Relaxed crystal structures

AgNiO2 (C2/m), relaxed in r2SCAN:
{"group": "C2/m", "cell": {"a": 5.196, "b": 2.849, "c": 6.288, "beta": 102.87}, "sites": [["Ni", "2a", 0, 0, 0], ["Ag", "2d", 0, 0.5, 0.5], ["O", "4i", 0.6088, 0, 0.8402]]}

AgNiO2 (Cm), relaxed in r2SCAN:
{"group": "Cm", "cell": {"a": 4.887, "b": 8.594, "c": 13.924, "beta": 94.81}, "sites": [["Ag", "2a", 0, 0, 0], ["Ag", "2a", 0.0267, 0, 0.432], ["Ag", "4b", 0.0008, 0.3318, 0.0036], ["Ag", "4b", 0.1262, 0.1687, 0.8396], ["Ni", "2a", 0.3341, 0, 0.632], ["Ni", "2a", 0.7173, 0, 0.2336], ["Ni", "4b", 0.2189, 0.1647, 0.2353], ["Ni", "4b", 0.3293, 0.3352, 0.628], ["O", "2a", 0.0123, 0, 0.1579], ["O", "2a", 0.0429, 0, 0.7094], ["O", "2a", 0.3995, 0, 0.3025], ["O", "2a", 0.6483, 0, 0.5622], ["O", "4b", 0.0136, 0.3299, 0.6973], ["O", "4b", 0.0367, 0.3335, 0.1674], ["O", "4b", 0.1401, 0.1516, 0.558], ["O", "4b", 0.4101, 0.3469, 0.3063]]}

AgNiO2 (Cm), relaxed in r2SCAN:
{"group": "Cm", "cell": {"a": 9.796, "b": 5.702, "c": 13.971, "beta": 94.1}, "sites": [["Ag", "2a", -0.0014, 0, 0.0007], ["Ag", "2a", 0.5, 0, 0.002], ["Ag", "4b", 0.2495, 0.2494, -0.0015], ["O", "2a", 0.016, 0, 0.1602], ["O", "2a", 0.5192, 0, 0.1631], ["O", "4b", 0.2643, 0.2587, 0.1603], ["Ni", "2a", 0.357, 0, 0.2349], ["Ni", "2a", 0.8562, 0, 0.2292], ["Ni", "4b", 0.6075, 0.2502, 0.2304], ["O", "2a", 0.1902, 0, 0.2989], ["O", "2a", 0.6983, 0, 0.2974], ["O", "4b", 0.4517, 0.2665, 0.301], ["Ag", "2a", 0.021, 0, 0.4289], ["O", "2a", 0.3373, 0, 0.558], ["O", "2a", 0.8469, 0, 0.5568], ["O", "4b", 0.5884, 0.2676, 0.5563], ["Ni", "2a", 0.1841, 0, 0.629], ["Ni", "2a", 0.6824, 0, 0.6205], ["Ni", "4b", 0.4309, 0.2506, 0.6252], ["O", "2a", 0.0281, 0, 0.7012], ["O", "2a", 0.5237, 0, 0.6932], ["O", "4b", 0.2756, 0.2465, 0.6965], ["Ag", "2a", 0.8093, 0, 0.8342], ["Ag", "4b", 0.5599, 0.2472, 0.8376]]}

AgNiO2 (C2/m), relaxed in r2SCAN:
{"group": "C2/m", "cell": {"a": 15.711, "b": 2.815, "c": 6.368, "beta": 92.57}, "sites": [["Ag", "2a", 0, 0, 0], ["Ag", "4i", 0.3382, 0, 0.883], ["Ni", "2d", 0, 0.5, 0.5], ["Ni", "4i", 0.1572, 0, 0.6237], ["O", "4i", 0.0323, 0, 0.6841], ["O", "4i", 0.3059, 0, 0.2034], ["O", "4i", 0.3702, 0, 0.5632]]}

AgNiO2 (P21/m), relaxed in r2SCAN:
{"group": "P2_1/m", "cell": {"a": 5.287, "b": 2.805, "c": 6.478, "beta": 100.22}, "sites": [["Ni", "2e", 0.2264, 0.25, 0.0973], ["Ag", "2e", 0.2371, 0.75, 0.5892], ["O", "2e", 0.3282, 0.75, 0.2814], ["O", "2e", 0.1581, 0.75, 0.9022]]}

AgNiO2 (P21/m), relaxed in r2SCAN:
{"group": "P2_1/m", "cell": {"a": 10.462, "b": 2.817, "c": 6.322, "beta": 91.57}, "sites": [["Ni", "2e", 0.1217, 0.75, 0.9607], ["Ag", "2e", 0.1245, 0.25, 0.4583], ["O", "2e", 0.1724, 0.25, 0.7831], ["O", "2e", 0.0702, 0.25, 0.1372], ["Ni", "2e", 0.3593, 0.25, 0.8703], ["Ag", "2e", 0.3676, 0.75, 0.3773], ["O", "2e", 0.4172, 0.75, 0.705], ["O", "2e", 0.3158, 0.75, 0.0515]]}

AgNiO2 (Pnma), relaxed in r2SCAN:
{"group": "Pnma", "cell": {"a": 10.863, "b": 2.804, "c": 6.227}, "sites": [["Ni", "4c", 0.1132, 0.25, 0.0468], ["Ag", "4c", 0.1206, 0.75, 0.5377], ["O", "4c", 0.1726, 0.75, 0.2126], ["O", "4c", 0.0665, 0.75, 0.8636]]}

AgNiO2 (P21/m), relaxed in r2SCAN:
{"group": "P2_1/m", "cell": {"a": 10.687, "b": 2.826, "c": 6.357, "beta": 107.27}, "sites": [["Ni", "2e", 0.1216, 0.25, 0.1027], ["Ag", "2e", 0.1199, 0.75, 0.5968], ["O", "2e", 0.1826, 0.75, 0.2997], ["O", "2e", 0.0702, 0.75, 0.8987], ["Ni", "2e", 0.376, 0.75, 0.4926], ["Ag", "2e", 0.3775, 0.25, -0.0042], ["O", "2e", 0.3332, 0.25, 0.6553], ["O", "2e", 0.4259, 0.25, 0.3368]]}

AgNiO2 (Pmmn), relaxed in r2SCAN:
{"group": "Pmmn", "origin": 2, "cell": {"a": 2.817, "b": 4.172, "c": 7.385}, "sites": [["Ni", "2a", 0.25, 0.25, 0.1032], ["Ag", "2a", 0.25, 0.25, 0.6129], ["O", "2b", 0.25, 0.75, 0.0685], ["O", "2b", 0.25, 0.75, 0.7265]]}

AgNiO2 (P1), relaxed in r2SCAN:
{"group": "P1", "cell": {"a": 5.675, "b": 8.576, "c": 14.179, "alpha": 89.61, "beta": 86.42, "gamma": 120.75}, "sites": [["Ag", "1a", 0, 0, 0], ["Ag", "1a", -0.0013, 0.3327, 0.0041], ["Ag", "1a", 0.0025, 0.6687, 0.0077], ["Ag", "1a", 0.5011, -0.0002, 0.0019], ["Ag", "1a", 0.4992, 0.3327, 0.0003], ["Ag", "1a", 0.5029, 0.6672, 0.006], ["O", "1a", 0.4549, 0.3187, 0.1542], ["O", "1a", 0.4766, 0.658, 0.1649], ["O", "1a", 0.4726, 0.9852, 0.1644], ["O", "1a", 0.9701, 0.3235, 0.1628], ["O", "1a", 0.9768, 0.6555, 0.1667], ["O", "1a", 0.9609, 0.9969, 0.1568], ["Ni", "1a", 0.1227, 0.2064, 0.227], ["Ni", "1a", 0.1264, 0.5383, 0.233], ["Ni", "1a", 0.1288, 0.8753, 0.2326], ["Ni", "1a", 0.6219, 0.2074, 0.2307], ["Ni", "1a", 0.6244, 0.5374, 0.2325], ["Ni", "1a", 0.6257, 0.8726, 0.2305], ["O", "1a", 0.2716, 0.0957, 0.2943], ["O", "1a", 0.2725, 0.4168, 0.2954], ["O", "1a", 0.2902, 0.7464, 0.3012], ["O", "1a", 0.7855, 0.0816, 0.3004], ["O", "1a", 0.7742, 0.4213, 0.2961], ["O", "1a", 0.7905, 0.7752, 0.3008], ["Ag", "1a", 0.852, 0.9501, 0.4243], ["O", "1a", 0.4153, 0.1523, 0.5482], ["O", "1a", 0.431, 0.4818, 0.5527], ["O", "1a", 0.4327, 0.8034, 0.5533], ["O", "1a", 0.9131, 0.1239, 0.5482], ["O", "1a", 0.9287, 0.4774, 0.5519], ["O", "1a", 0.9192, 0.818, 0.5477], ["Ni", "1a", 0.0762, 0.0257, 0.6183], ["Ni", "1a", 0.0798, 0.3622, 0.6158], ["Ni", "1a", 0.0822, 0.6916, 0.6169], ["Ni", "1a", 0.5764, 0.0229, 0.6167], ["Ni", "1a", 0.5773, 0.3609, 0.6156], ["Ni", "1a", 0.5823, 0.6943, 0.621], ["O", "1a", 0.2268, 0.2417, 0.6836], ["O", "1a", 0.2493, 0.5819, 0.6934], ["O", "1a", 0.2314, 0.9128, 0.6837], ["O", "1a", 0.7282, 0.2444, 0.6823], ["O", "1a", 0.735, 0.5772, 0.6851], ["O", "1a", 0.7424, 0.9008, 0.6914], ["Ag", "1a", 0.1914, 0.2333, 0.8397], ["Ag", "1a", 0.2153, 0.5828, 0.8455], ["Ag", "1a", 0.2011, 0.9069, 0.8403], ["Ag", "1a", 0.7015, 0.2359, 0.8389], ["Ag", "1a", 0.7053, 0.5797, 0.8419]]}
